Relaxed structures from a DFT study of these cases:
- a Ga vacancy with added H near the interface of amorphous Al2O3 on amorphous InGa3Zn2O8
- a Ga vacancy near the interface of amorphous Al2O3 on amorphous InGa3Zn2O8

They can include metastable forms and reference structures, such as a clean host or a free molecule. Learned potentials proposed many of the starting structures, and made any amorphous part.

A periodic cell (Al52Ga29HIn10O158Zn20), relaxed in r2SCAN:
270
Lattice="11 0 0 0 11 0 0 0 25.3497" pbc="T T T"
Ga 8.368 3.847 0.175
O 7.851 9.364 0.236
O 0.301 9.874 0.263
In 2.541 3.895 0.436
Zn 7.551 0.341 0.704
Zn 3.621 0.627 0.696
O 5.618 7.175 0.741
Ga 9.591 9.073 0.894
Ga 5.563 5.24 1.032
O 8.939 5.406 1.106
Ga 3.461 7.328 1.067
O 5.804 3.203 1.232
O 3.7 5.45 1.188
In 10.963 6.164 1.203
O 1.516 7.689 1.209
O 9.04 2.728 1.508
Zn 10.986 2.838 1.624
O 0.4 0.956 1.733
O 3.022 2.266 1.684
O 3.332 10.03 1.741
Zn 1.467 9.659 1.882
O 8.995 10.528 2.109
O 6.297 0.375 2.216
O 0.766 4.455 2.293
O 9.85 7.768 2.286
Ga 6.038 2.12 2.659
Zn 8.256 6.353 2.674
O 5.998 5.523 2.897
O 3.937 7.755 2.886
Ga 10.312 0.343 3.109
Zn 8.819 3.536 3.183
O 7.282 7.918 3.213
In 7.296 9.958 3.425
Ga 2.846 1.987 3.465
Ga 3.862 9.767 3.485
Ga 5.622 7.293 3.571
O 0.395 9.804 3.575
O 4.659 2.562 3.924
O 0.944 6.733 3.917
Ga 10.681 8.058 3.922
O 7.305 2.495 3.96
Zn 4.753 4.601 3.995
Ga 1.205 4.824 4.043
O 2.933 0.309 4.125
O 8.87 5.155 4.129
O 9.971 1.814 4.214
O 5.455 9.591 4.386
O 1.694 2.892 4.542
Zn 2.779 7.112 4.497
O 3.036 5.165 4.631
O 8.647 10.638 4.892
O 3.003 8.901 5.15
Zn 1.633 10.33 5.101
Ga 8.273 1.453 5.197
O 5.153 7.123 5.401
Ga 5.492 2.423 5.629
O 9.949 7.979 5.58
O 5.982 4.251 5.744
Zn 10.813 2.742 5.751
O 0.407 4.654 5.764
In 8 4.778 5.952
O 6.638 1.087 6.119
Ga 4.708 8.859 6.111
O 8.808 2.784 6.478
In 2.372 3.869 6.461
Zn 10.671 6.316 6.525
In 8.991 9.491 6.635
O 0.514 10.401 6.604
O 4.026 2.498 6.75
Zn 4.934 5.715 6.717
O 6.965 9.07 7.099
O 4.579 10.482 7.069
O 1.215 7.181 7.321
O 0.995 2.381 7.366
O 9.024 5.764 7.383
O 3.377 5.149 7.645
Ga 6.378 10.829 7.604
Zn 1.663 0.56 7.726
Ga 0.796 8.873 7.661
O 4.234 8.109 8.014
O 8.566 0.157 8.055
O 6.074 5.905 8.253
Ga 4.448 2.094 8.476
In 8.099 2.268 8.475
Zn 2.744 6.74 8.482
O 10.085 8.984 8.463
O 6.144 1.434 8.694
In 6.29 7.907 8.835
O 2.015 9.68 8.755
Ga 3.931 9.883 8.8
O 3.223 0.852 8.993
Ga 0.426 2.638 9.145
Zn 8.942 5.166 9.215
O 9.757 3.233 9.409
O 5.799 9.973 9.444
O 0.208 0.787 9.622
O 7.393 3.929 9.596
Ga 5.798 4.78 9.646
Ga 9.549 10.88 9.695
O 4.505 3.416 9.816
O 1.642 3.846 9.788
Ga 9.676 7.934 9.934
O 7.952 7.327 9.971
O 10.337 6.261 10.157
O 2.346 6.766 10.415
Zn 1.849 10.866 10.363
O 8.272 1.066 10.515
Zn 6.356 0.469 10.598
O 5.218 7.302 10.7
Ga 2.985 3.118 10.815
O 9.805 9.505 10.986
O 3.402 9.68 11.002
In 0.914 5.418 11.183
O 5.647 5.969 11.197
Ga 3.458 7.86 11.372
O 2.294 1.537 11.451
In 9.094 2.71 11.584
Zn 7.859 6.442 11.715
O 5.235 1.187 12.013
O 10.976 3.543 11.954
O 8.375 4.686 12.17
O 3.062 4.216 12.321
Zn 3.675 0.106 12.395
Ga 1.004 1.482 12.825
Ga 9.892 9.138 12.844
O 10.206 1.127 12.87
O 8.351 7.946 12.91
Zn 4.581 5.346 12.991
O 3.807 7.227 13.013
H 2.625 3.747 13.072
O 0.487 8.351 13.088
Ga 6.025 2.173 13.334
O 0.617 5.651 13.296
O 1.978 10.981 13.395
O 7.901 2.296 13.505
O 5.976 4.019 13.461
Al 0.036 4.058 13.675
Al 7.861 4.204 13.784
O 6.563 10.265 13.83
O 1.305 2.845 14.014
Ga 7.171 8.611 14.123
Al 0.655 7.102 14.277
O 9.583 10.046 14.454
Ga 9.406 0.995 14.606
O 9.54 4.03 14.598
O 7.525 5.691 14.774
Al 3.762 7.519 14.758
O 5.46 1.593 15.044
O 5.785 7.666 15.037
O 4.242 5.744 15.063
O 3.374 9.297 15.063
Al 2.008 10.468 15.06
O 2.104 6.835 15.227
Al 6.401 0.098 15.342
O 10.29 7.307 15.433
O 3.187 3.476 15.616
Al 5.908 5.805 15.617
Al 1.539 2.561 15.82
Al 2.591 5.164 15.83
Al 8.725 6.535 15.828
O 8.03 0.513 15.901
O 10.557 1.916 15.88
O 8.123 8.325 15.92
O 2.316 0.952 15.968
Al 9.977 9.049 15.95
O 0.692 9.701 15.995
Al 4.72 2.839 16.147
O 0.82 4.301 16.102
Al 9.92 3.606 16.386
O 5.875 4.172 16.47
O 5.731 9.924 16.473
Al 4.079 9.447 16.684
Al 6.428 8.249 16.79
O 9.037 5.194 16.95
O 8.18 2.906 16.989
O 6.794 6.433 17.145
O 4.266 7.763 17.099
Al 7.383 4.416 17.386
Al 8.06 1.262 17.508
O 4.407 1.973 17.627
O 2.707 5.397 17.584
O 2.946 10.245 17.636
Al 1.202 9.671 17.725
O 1.633 2.538 17.787
Al 2.779 1.065 17.889
O 10.234 9.142 18.026
Al 2.998 7.048 18.144
O 10.406 3.486 18.223
Al 1.273 4.383 18.191
O 1.506 8.01 18.188
O 6.627 0.646 18.328
O 6.937 8.592 18.448
O 9.453 0.837 18.497
Al 0.025 1.829 18.55
O 0.213 5.769 18.546
O 0.957 0.209 18.592
Al 9.571 5.085 18.935
Al 7.349 6.881 18.933
Al 10.866 7.46 18.916
O 9.095 6.913 19.046
O 7.59 4.835 19.09
Al 5.227 1.596 19.189
Al 9.553 10.261 19.334
Al 6.475 10.11 19.397
O 3.504 0.968 19.646
O 4.834 9.387 19.678
O 3.546 6.857 19.789
O 1.971 4.274 19.998
O 6.054 2.954 20.106
O 6.048 6.486 20.078
O 8.061 10.09 20.23
O 0.567 1.896 20.266
Al 1.077 0.152 20.48
Al 6.23 4.743 20.52
O 5.818 0.507 20.619
O 0.297 7.519 20.641
O 2.218 9.764 20.592
O 9.872 4.735 20.657
Al 4.999 7.866 20.666
Al 3.884 10.518 20.674
Al 3.02 5.508 20.774
O 10.54 10.306 20.766
Al 1.418 3.069 21.192
O 4.45 4.625 21.369
Al 6.654 1.869 21.465
Al 0.141 5.846 21.513
Al 1.841 8.159 21.52
O 6.354 8.592 21.639
O 1.896 6.259 21.906
O 3.686 8.214 21.914
Al 7.711 9.58 21.9
O 8.338 2.353 21.954
O 7.274 4.896 22.027
Al 8.966 4.234 22.127
O 2.774 2.46 22.231
O 1.105 0.387 22.286
O 0.522 4.003 22.359
O 4.025 10.958 22.482
Al 10.729 10.16 22.59
Al 4.208 3.417 22.653
O 9.871 6.039 22.75
O 9.197 9.05 22.723
O 5.706 2.488 22.836
O 7.206 0.093 22.869
Al 2.579 0.837 23.041
O 0.921 8.81 23.034
Al 8.534 1.359 23.443
O 5.082 6.385 23.434
Al 6.652 5.758 23.46
Al 9.323 7.464 23.543
Al 4.287 7.901 23.511
Al 5.475 10.804 23.536
O 10.032 0.467 23.874
O 9.352 3.751 23.905
Al 0.121 3.951 24.036
O 7.659 7.102 24.056
O 5.45 9.145 24.167
O 4.098 3.483 24.42
O 2.192 0.53 24.701
O 2.974 7.995 24.679
O 7.583 1.935 24.843
Al 5.757 2.623 24.768
O 6.686 4.561 24.829
Al 1.155 8.363 24.779
O 5.198 0.874 24.917
O 0.604 2.574 25.04
O 0.987 5.148 24.983
O 10.351 7.686 24.977
Al 6.645 8.186 25.073
Al 0.472 0.726 25.206

A periodic cell (Al52Ga29HIn10O158Zn20), relaxed in r2SCAN:
270
Lattice="11 0 0 0 11 0 0 0 25.3497" pbc="T T T"
Ga 8.382 3.851 0.183
O 7.86 9.353 0.247
O 0.312 9.874 0.278
In 2.557 3.893 0.426
Zn 7.537 0.324 0.694
Zn 3.629 0.626 0.694
O 5.638 7.168 0.759
Ga 9.603 9.071 0.9
Ga 5.576 5.23 1.028
O 8.95 5.413 1.111
Ga 3.481 7.325 1.062
O 5.815 3.191 1.236
O 3.713 5.446 1.189
In 10.974 6.166 1.192
O 1.533 7.687 1.209
O 9.051 2.737 1.519
Zn 10.996 2.849 1.625
O 0.411 0.965 1.74
O 3.029 2.268 1.68
O 3.341 10.034 1.747
Zn 1.481 9.649 1.892
O 9.008 10.525 2.117
O 6.299 0.365 2.214
O 0.772 4.471 2.295
O 9.867 7.767 2.294
Ga 6.043 2.109 2.665
Zn 8.278 6.345 2.689
O 6.011 5.506 2.897
O 3.961 7.761 2.881
Ga 10.323 0.351 3.109
Zn 8.814 3.523 3.201
O 7.301 7.91 3.233
In 7.316 9.955 3.416
Ga 2.844 1.994 3.462
Ga 3.889 9.78 3.486
Ga 5.64 7.273 3.556
O 0.405 9.811 3.587
O 4.66 2.561 3.927
O 0.97 6.755 3.932
Ga 10.693 8.064 3.929
O 7.306 2.474 3.971
Zn 4.758 4.59 3.989
Ga 1.218 4.845 4.04
O 2.948 0.32 4.126
O 9.96 1.808 4.223
O 8.867 5.142 4.153
O 5.48 9.627 4.39
O 1.694 2.909 4.533
Zn 2.814 7.124 4.493
O 3.05 5.173 4.638
O 8.637 10.632 4.914
Zn 1.665 10.308 5.091
Ga 8.264 1.445 5.226
O 3.047 8.908 5.151
O 5.17 7.131 5.39
Ga 5.474 2.417 5.641
O 9.958 7.991 5.591
Zn 10.803 2.766 5.723
O 5.988 4.239 5.751
O 0.41 4.679 5.759
In 8.009 4.767 5.986
Ga 4.779 8.888 6.104
O 6.627 1.1 6.151
O 8.808 2.775 6.505
In 2.357 3.891 6.469
Zn 10.668 6.325 6.545
In 8.928 9.454 6.636
O 0.598 10.44 6.63
Zn 4.959 5.71 6.692
O 3.997 2.502 6.754
O 6.903 9.055 7.074
O 4.58 10.497 7.085
O 0.961 2.408 7.331
O 1.188 7.229 7.344
O 9.035 5.759 7.416
Zn 1.717 0.632 7.647
O 3.39 5.169 7.639
Ga 6.381 10.845 7.65
Ga 0.777 8.927 7.696
O 8.499 0.134 8.048
O 4.252 8.139 8.015
O 6.055 5.925 8.25
Zn 2.8 6.815 8.335
Ga 4.421 2.104 8.488
In 8.067 2.278 8.512
O 10.048 8.997 8.467
O 6.11 1.448 8.732
In 6.306 7.913 8.84
Ga 3.925 9.895 8.815
O 3.185 0.823 8.928
O 1.992 9.56 8.91
Ga 0.367 2.64 9.104
Zn 8.944 5.187 9.274
O 9.716 3.242 9.465
O 5.825 9.983 9.458
O 0.164 0.795 9.588
O 7.359 3.954 9.587
Ga 5.763 4.79 9.637
O 1.543 3.875 9.712
Ga 9.52 10.863 9.685
O 4.457 3.438 9.785
O 7.976 7.276 9.953
Ga 9.683 7.927 9.964
O 10.444 6.29 10.17
H 1.599 7.78 10.201
Zn 1.843 10.95 10.331
O 2.254 7.091 10.393
O 8.259 1.053 10.509
O 5.163 7.285 10.643
Zn 6.327 0.505 10.66
Ga 2.909 3.249 10.805
O 9.819 9.503 10.993
O 3.493 9.811 11
O 5.635 5.993 11.198
In 0.876 5.304 11.322
O 2.276 1.605 11.402
Ga 3.577 8.04 11.432
In 9.101 2.67 11.633
Zn 7.826 6.472 11.75
O 5.186 1.333 12.021
O 2.83 4.6 11.984
O 0.008 3.409 12.101
O 8.436 4.737 12.129
Zn 3.627 0.271 12.412
Ga 0.935 1.544 12.751
O 10.139 1.049 12.95
Zn 4.283 5.362 12.896
O 8.331 7.983 12.886
Ga 9.877 9.147 12.87
O 3.741 7.308 13.022
O 0.45 8.322 13.122
Ga 5.923 2.361 13.349
O 7.746 2.448 13.325
O 1.934 10.995 13.345
O 0.459 5.63 13.374
O 5.866 4.26 13.613
Al 8.006 4.225 13.748
O 6.566 10.241 13.775
Al 0.159 4 13.922
O 1.306 2.665 14.097
Ga 7.153 8.587 14.14
Al 0.579 7.084 14.338
O 9.612 9.993 14.528
O 9.539 3.804 14.621
Ga 9.567 0.887 14.744
O 7.648 5.659 14.759
Al 3.724 7.499 14.789
O 5.462 1.616 15.022
O 4.129 5.713 15
O 5.784 7.523 14.955
Al 1.994 10.457 15.009
O 3.356 9.288 15.056
Al 5.879 5.516 15.158
Al 6.414 0.097 15.271
O 2.053 6.839 15.256
O 10.247 7.284 15.537
O 3.194 3.443 15.664
Al 1.6 2.501 15.847
Al 2.543 5.128 15.799
O 8.028 0.566 15.861
O 0.786 4.27 15.881
O 8.07 8.347 15.908
O 2.364 0.884 16.001
Al 8.638 6.556 15.972
Al 9.983 9.011 16.018
O 0.712 9.687 16
O 10.601 1.826 16.072
Al 4.724 2.817 16.176
Al 9.894 3.553 16.424
O 5.877 4.17 16.407
O 5.745 9.879 16.383
Al 6.352 8.129 16.748
Al 4.09 9.46 16.654
O 9.095 5.146 16.967
O 8.157 2.913 17.051
O 6.962 6.398 17.133
O 4.286 7.749 17.051
Al 7.365 4.473 17.357
Al 8.044 1.253 17.506
O 2.661 5.362 17.563
O 4.431 1.951 17.652
Al 1.251 9.651 17.714
O 3 10.206 17.694
O 1.673 2.543 17.777
Al 2.806 1.032 17.907
O 10.24 9.126 18.022
Al 3.012 7.013 18.11
O 10.461 3.474 18.226
O 1.523 7.986 18.181
O 6.619 0.602 18.312
Al 1.317 4.343 18.314
O 6.887 8.555 18.408
O 9.438 0.808 18.497
Al 0.03 1.786 18.479
O 0.982 0.191 18.57
O 0.25 5.736 18.603
Al 9.579 5.06 18.921
Al 7.375 6.875 18.918
Al 10.889 7.439 18.913
O 9.123 6.902 19.026
O 7.6 4.818 19.092
Al 5.247 1.573 19.208
Al 9.55 10.236 19.33
Al 6.477 10.072 19.36
O 3.517 0.954 19.669
O 4.846 9.367 19.703
O 3.571 6.817 19.757
O 2.022 4.231 20.036
O 6.067 2.938 20.117
O 6.075 6.476 20.075
O 0.584 1.885 20.221
O 8.055 10.016 20.212
Al 1.081 0.147 20.464
Al 6.267 4.731 20.51
O 5.849 0.489 20.623
O 0.295 7.528 20.643
O 2.218 9.752 20.598
O 9.871 4.728 20.656
Al 5.016 7.84 20.664
Al 3.887 10.495 20.68
Al 3.048 5.499 20.789
O 10.538 10.309 20.76
Al 1.421 3.024 21.208
O 4.477 4.622 21.387
Al 6.671 1.855 21.47
Al 0.137 5.844 21.495
Al 1.839 8.151 21.521
O 6.35 8.552 21.682
O 1.891 6.244 21.889
O 3.687 8.174 21.904
Al 7.709 9.552 21.896
O 8.355 2.336 21.964
O 7.291 4.882 22.034
Al 8.983 4.214 22.13
O 2.79 2.445 22.244
O 1.109 0.396 22.273
O 0.512 3.967 22.355
O 4.032 10.933 22.487
Al 10.735 10.158 22.583
Al 4.229 3.401 22.654
O 9.206 9.042 22.718
O 5.722 2.466 22.843
O 9.892 6.034 22.753
O 7.22 0.071 22.873
Al 2.587 0.819 23.039
O 0.933 8.815 23.037
Al 8.543 1.337 23.449
Al 6.667 5.749 23.46
O 5.097 6.378 23.466
Al 9.337 7.458 23.542
Al 4.303 7.896 23.505
Al 5.487 10.792 23.537
O 10.047 0.455 23.879
O 9.361 3.754 23.917
Al 0.13 3.944 24.035
O 7.677 7.091 24.063
O 5.457 9.138 24.181
O 4.118 3.476 24.422
O 2.197 0.518 24.699
O 2.988 7.994 24.676
O 7.597 1.92 24.848
Al 5.774 2.611 24.771
O 6.7 4.552 24.835
Al 1.17 8.368 24.781
O 5.211 0.861 24.921
O 0.614 2.57 25.045
O 1.002 5.143 24.977
O 10.365 7.689 24.978
Al 6.656 8.172 25.074
Al 0.481 0.724 25.212

A periodic cell (Al52Ga29HIn10O158Zn20), relaxed in r2SCAN:
270
Lattice="11 0 0 0 11 0 0 0 25.3497" pbc="T T T"
Ga 8.371 3.842 0.181
O 7.85 9.347 0.245
O 0.307 9.869 0.276
In 2.549 3.888 0.424
Zn 7.522 0.315 0.686
Zn 3.625 0.626 0.695
O 5.627 7.167 0.769
Ga 9.593 9.066 0.9
Ga 5.567 5.232 1.025
O 8.933 5.403 1.121
Ga 3.461 7.32 1.083
O 5.809 3.196 1.229
O 3.702 5.441 1.207
In 10.96 6.156 1.198
O 1.517 7.682 1.22
O 9.034 2.733 1.529
Zn 10.985 2.849 1.63
O 0.399 0.963 1.733
O 3.025 2.269 1.685
O 3.333 10.049 1.77
Zn 1.475 9.648 1.89
O 8.991 10.515 2.117
O 6.295 0.369 2.216
O 0.759 4.469 2.314
O 9.851 7.758 2.296
Ga 6.034 2.112 2.653
Zn 8.262 6.361 2.688
O 5.996 5.509 2.9
O 3.937 7.77 2.905
Ga 10.311 0.342 3.096
Zn 8.791 3.543 3.196
O 7.271 7.92 3.238
In 7.295 9.96 3.432
Ga 2.84 2 3.468
Ga 3.865 9.796 3.513
Ga 5.616 7.271 3.56
O 0.39 9.801 3.579
O 4.659 2.574 3.918
O 0.977 6.751 3.943
Ga 10.688 8.05 3.926
O 7.277 2.478 3.992
Zn 4.73 4.604 3.982
O 2.908 0.331 4.147
Ga 1.23 4.846 4.058
O 8.868 5.154 4.149
O 9.964 1.809 4.209
O 5.457 9.677 4.426
O 1.706 2.928 4.541
Zn 2.796 7.148 4.557
O 3.054 5.19 4.703
O 8.63 10.643 4.912
Zn 1.612 10.336 5.108
Ga 8.289 1.458 5.221
O 3.022 8.947 5.185
O 5.143 7.166 5.397
Ga 5.549 2.465 5.597
O 9.924 7.944 5.571
Zn 10.841 2.752 5.7
O 6.007 4.291 5.74
O 0.431 4.667 5.787
In 8.025 4.804 5.989
Ga 4.746 8.919 6.13
O 6.674 1.152 6.208
O 8.836 2.798 6.487
In 2.372 3.907 6.521
Zn 10.68 6.317 6.541
In 9.017 9.483 6.63
O 0.449 10.35 6.587
O 4.054 2.547 6.713
Zn 4.937 5.744 6.688
O 6.974 9.079 7.096
O 4.623 10.546 7.131
O 0.978 2.354 7.315
O 1.272 7.172 7.26
O 9.063 5.747 7.439
Zn 1.576 0.529 7.726
O 3.467 5.12 7.746
Ga 0.804 8.839 7.661
Ga 6.439 10.836 7.661
O 4.264 8.155 8.01
O 8.54 0.142 8.072
O 6.117 5.96 8.199
Ga 4.432 1.972 8.371
In 8.072 2.276 8.463
Zn 2.784 6.768 8.468
O 10.095 8.946 8.464
O 2.009 9.702 8.723
O 6.129 1.446 8.769
In 6.33 7.944 8.844
Ga 3.936 9.902 8.832
O 3.166 0.87 8.982
Ga 0.371 2.644 9.078
Zn 8.98 5.154 9.282
O 9.708 3.213 9.428
O 5.845 9.986 9.487
O 0.182 0.787 9.577
O 1.59 3.871 9.623
O 7.346 3.932 9.592
Ga 5.829 4.887 9.609
Ga 9.538 10.861 9.705
O 4.55 3.292 9.948
O 7.986 7.316 9.972
Ga 9.724 7.914 9.961
O 10.379 6.245 10.221
O 2.257 6.997 10.334
Zn 1.812 10.881 10.347
O 8.282 1.041 10.538
H 5.046 2.705 10.585
Zn 6.406 0.432 10.688
O 5.195 7.344 10.664
Ga 2.774 3.201 10.833
O 3.441 9.786 10.949
O 9.852 9.503 10.994
O 5.592 6.001 11.157
In 1.03 5.508 11.254
Ga 3.439 7.959 11.332
O 2.253 1.555 11.432
In 9.117 2.674 11.614
Zn 7.926 6.487 11.746
O 5.204 1.439 11.927
O 0.04 3.435 11.961
O 2.844 4.531 12.012
O 8.431 4.723 12.122
Zn 3.657 0.248 12.35
Ga 0.972 1.514 12.828
Zn 4.29 5.383 12.866
O 8.346 8.001 12.893
Ga 9.894 9.146 12.874
O 10.165 1.09 12.96
O 3.702 7.315 12.972
O 0.47 8.339 13.144
O 7.773 2.449 13.347
O 0.495 5.655 13.332
Ga 5.944 2.382 13.354
O 1.986 10.999 13.373
O 5.879 4.269 13.589
Al 0.098 4.009 13.677
O 6.55 10.262 13.746
Al 8.014 4.236 13.752
O 1.253 2.759 14.108
Ga 7.142 8.601 14.128
Al 0.582 7.083 14.342
O 9.617 10.01 14.52
O 9.594 3.874 14.589
Ga 9.558 0.9 14.746
O 7.647 5.672 14.745
Al 3.71 7.502 14.729
O 5.774 7.537 14.931
O 5.447 1.618 14.995
O 4.134 5.724 14.975
Al 2.007 10.453 15.036
O 3.357 9.274 15.061
Al 5.881 5.536 15.153
Al 6.408 0.103 15.259
O 2.055 6.833 15.255
O 10.242 7.29 15.527
O 3.187 3.451 15.655
Al 2.566 5.141 15.823
O 8.019 0.564 15.851
Al 1.575 2.526 15.866
O 8.062 8.359 15.892
O 2.352 0.908 15.986
O 10.596 1.845 16.041
Al 8.632 6.565 15.968
Al 9.981 9.018 16.013
O 0.709 9.69 16.005
O 0.83 4.272 16.145
Al 4.716 2.824 16.167
Al 9.938 3.582 16.414
O 5.877 4.175 16.384
O 5.742 9.888 16.366
Al 6.341 8.134 16.748
Al 4.095 9.453 16.656
O 8.157 2.914 17.008
O 9.093 5.151 16.953
O 6.961 6.404 17.113
O 4.33 7.765 17.092
Al 7.37 4.468 17.34
Al 8.048 1.262 17.497
O 4.436 1.95 17.639
O 2.726 5.386 17.579
Al 1.242 9.649 17.722
O 2.989 10.216 17.67
O 1.666 2.506 17.808
Al 2.805 1.036 17.907
O 10.237 9.118 18.017
Al 3.039 7.032 18.129
O 10.423 3.456 18.246
Al 1.294 4.359 18.195
O 1.534 7.987 18.183
O 6.623 0.606 18.305
O 6.896 8.563 18.399
O 9.436 0.801 18.49
Al 0.028 1.789 18.516
O 0.966 0.174 18.592
O 0.237 5.739 18.578
Al 9.579 5.052 18.921
Al 7.372 6.878 18.91
Al 10.89 7.433 18.909
O 9.118 6.899 19.026
O 7.591 4.817 19.076
Al 5.251 1.572 19.2
Al 9.549 10.231 19.329
Al 6.481 10.076 19.357
O 3.529 0.947 19.658
O 4.854 9.367 19.71
O 3.57 6.839 19.783
O 1.995 4.244 19.998
O 6.064 2.941 20.109
O 6.073 6.481 20.068
O 8.054 10.011 20.214
O 0.572 1.869 20.25
Al 1.072 0.133 20.478
Al 6.26 4.734 20.499
O 5.858 0.493 20.62
O 0.298 7.52 20.638
O 2.22 9.748 20.6
O 9.864 4.731 20.658
Al 5.014 7.84 20.678
Al 3.886 10.493 20.682
Al 3.031 5.489 20.764
O 10.53 10.295 20.768
Al 1.418 3.045 21.182
O 4.466 4.622 21.373
Al 6.666 1.864 21.465
Al 0.138 5.839 21.494
Al 1.844 8.141 21.521
O 6.35 8.543 21.697
O 1.894 6.238 21.889
O 3.686 8.187 21.921
Al 7.706 9.548 21.899
O 8.348 2.337 21.966
O 7.282 4.883 22.027
Al 8.976 4.218 22.13
O 2.778 2.446 22.23
O 1.105 0.37 22.287
O 0.515 3.974 22.352
O 4.032 10.943 22.486
Al 4.216 3.404 22.644
Al 10.73 10.143 22.59
O 9.2 9.035 22.727
O 5.713 2.471 22.838
O 9.89 6.031 22.754
O 7.217 0.064 22.881
Al 2.582 0.823 23.037
O 0.925 8.794 23.04
Al 8.536 1.332 23.447
Al 6.657 5.747 23.455
O 5.087 6.374 23.477
Al 9.33 7.451 23.546
Al 4.291 7.892 23.519
Al 5.482 10.788 23.538
O 10.039 0.452 23.882
O 9.355 3.757 23.917
Al 0.125 3.947 24.031
O 7.669 7.083 24.068
O 5.445 9.136 24.191
O 4.106 3.474 24.415
O 2.196 0.527 24.701
O 2.979 7.989 24.694
O 7.592 1.921 24.847
Al 5.767 2.615 24.762
O 6.691 4.548 24.829
Al 1.159 8.357 24.785
O 5.21 0.862 24.922
O 0.604 2.574 25.048
O 0.994 5.142 24.983
O 10.353 7.681 24.986
Al 6.645 8.167 25.076
Al 0.475 0.723 25.207
